Relaxed surfaces of Ru3P2 (P-3m1)

Miller indices refer to the conventional cell with roughly a = 3.9 Å, c = 5.2 Å. A slab's termination, or an adsorbate's site, needn't be the most stable one. Unless it was free, the lattice is the bulk crystal's, which may come from another functional.

A (0001) slab (8 P and 12 Ru atoms), relaxed in RPBE:
20
Lattice="3.8365 0 0 0 6.645 0 0 0 25.5393" pbc="T T F"
Ru 0 0.029 7.525
P 1.918 5.608 8.373
P 0 2.147 8.502
Ru 0 4.376 9.075
Ru 1.918 1.152 9.193
Ru 0 2.213 10.943
Ru 1.918 5.529 10.868
P 1.918 1.096 11.548
P 0 4.434 11.456
Ru 0 6.598 12.749
Ru 1.918 3.37 12.791
P 0 2.227 13.991
P 1.918 5.534 14.083
Ru 1.918 1.11 14.597
Ru 0 4.438 14.671
Ru 0 2.171 16.347
Ru 1.918 5.591 16.464
P 1.918 1.176 17.037
P 0 4.36 17.166
Ru 1.918 3.293 18.014

A (0001) slab with H added as an adsorbate (1 H, 16 P and 24 Ru atoms), relaxed in RPBE with the first 30 atoms held:
41
Lattice="3.8365 6.645 0 -3.8365 6.645 0 0 0 25.5393" pbc="T T F"
Ru 0 0.029 6.275
Ru 0 6.674 6.275
P -1.918 5.608 7.123
P 1.918 5.608 7.123
P 0 2.147 7.252
P 0 8.791 7.252
Ru 0 4.376 7.825
Ru 0 11.021 7.825
Ru -1.918 7.797 7.943
Ru 1.918 7.797 7.943
Ru -1.918 5.529 9.618
Ru 1.918 5.529 9.618
Ru 0 2.213 9.693
Ru 0 8.858 9.693
P 0 4.434 10.206
P 0 11.079 10.206
P -1.918 7.741 10.298
P 1.918 7.741 10.298
Ru -1.918 3.37 11.541
Ru 1.918 3.37 11.541
Ru 0 6.598 11.499
Ru 0 13.243 11.499
P 0 2.227 12.741
P 0 8.872 12.741
P -1.918 5.534 12.833
P 1.918 5.534 12.833
Ru -1.918 7.754 13.347
Ru 1.918 7.754 13.347
Ru 0 4.438 13.421
Ru 0 11.083 13.421
Ru -0.003 2.16 15.104
Ru 0.003 8.805 15.104
Ru -1.918 5.588 15.206
Ru 1.918 5.607 15.224
P -1.918 7.8 15.783
P 1.918 7.823 15.804
P -0.021 4.371 15.909
P 0.021 11.017 15.909
Ru -1.918 9.958 16.712
Ru 1.918 9.94 16.77
H 1.92 3.35 18.326

A (0001) slab with H added as an adsorbate (1 H, 16 P and 24 Ru atoms), relaxed in RPBE with the first 30 atoms held:
41
Lattice="3.8365 6.645 0 -3.8365 6.645 0 0 0 25.5393" pbc="T T F"
Ru 0 0.029 6.275
Ru 0 6.674 6.275
P -1.918 5.608 7.123
P 1.918 5.608 7.123
P 0 2.147 7.252
P 0 8.791 7.252
Ru 0 4.376 7.825
Ru 0 11.021 7.825
Ru -1.918 7.797 7.943
Ru 1.918 7.797 7.943
Ru -1.918 5.529 9.618
Ru 1.918 5.529 9.618
Ru 0 2.213 9.693
Ru 0 8.858 9.693
P 0 4.434 10.206
P 0 11.079 10.206
P -1.918 7.741 10.298
P 1.918 7.741 10.298
Ru -1.918 3.37 11.541
Ru 1.918 3.37 11.541
Ru 0 6.598 11.499
Ru 0 13.243 11.499
P 0 2.227 12.741
P 0 8.872 12.741
P -1.918 5.534 12.833
P 1.918 5.534 12.833
Ru -1.918 7.754 13.347
Ru 1.918 7.754 13.347
Ru 0 4.438 13.421
Ru 0 11.083 13.421
Ru 0 2.109 15.05
Ru -2.017 5.592 15.234
Ru 2.017 5.592 15.234
Ru 0 8.884 15.182
P 0 4.471 15.763
P -1.905 7.825 15.796
P 1.905 7.825 15.796
P 0 10.976 16.081
Ru -1.629 3.283 16.825
Ru 1.629 3.283 16.825
H 0 2.972 17.762

A (0001) slab with CH3 added as an adsorbate (1 C, 3 H, 16 P and 24 Ru atoms), relaxed in RPBE with the first 30 atoms held:
44
Lattice="3.8365 6.645 0 -3.8365 6.645 0 0 0 25.5393" pbc="T T F"
Ru 0 0.029 6.275
Ru 0 6.674 6.275
P -1.918 5.608 7.123
P 1.918 5.608 7.123
P 0 2.147 7.252
P 0 8.791 7.252
Ru 0 4.376 7.825
Ru 0 11.021 7.825
Ru -1.918 7.797 7.943
Ru 1.918 7.797 7.943
Ru -1.918 5.529 9.618
Ru 1.918 5.529 9.618
Ru 0 2.213 9.693
Ru 0 8.858 9.693
P 0 4.434 10.206
P 0 11.079 10.206
P -1.918 7.741 10.298
P 1.918 7.741 10.298
Ru -1.918 3.37 11.541
Ru 1.918 3.37 11.541
Ru 0 6.598 11.499
Ru 0 13.243 11.499
P 0 2.227 12.741
P 0 8.872 12.741
P -1.918 5.534 12.833
P 1.918 5.534 12.833
Ru -1.918 7.754 13.347
Ru 1.918 7.754 13.347
Ru 0 4.438 13.421
Ru 0 11.083 13.421
Ru 0.002 2.167 15.109
Ru -0.002 8.811 15.109
Ru -1.918 5.591 15.2
Ru 1.918 5.596 15.232
P -1.918 7.801 15.773
P 1.919 7.822 15.806
P -0.018 4.375 15.903
P 0.018 11.021 15.902
Ru -1.918 9.947 16.757
Ru 1.918 9.946 16.758
C -1.917 9.92 18.838
H 1.014 2.752 19.179
H 1.929 4.308 19.213
H -1.021 9.381 19.179
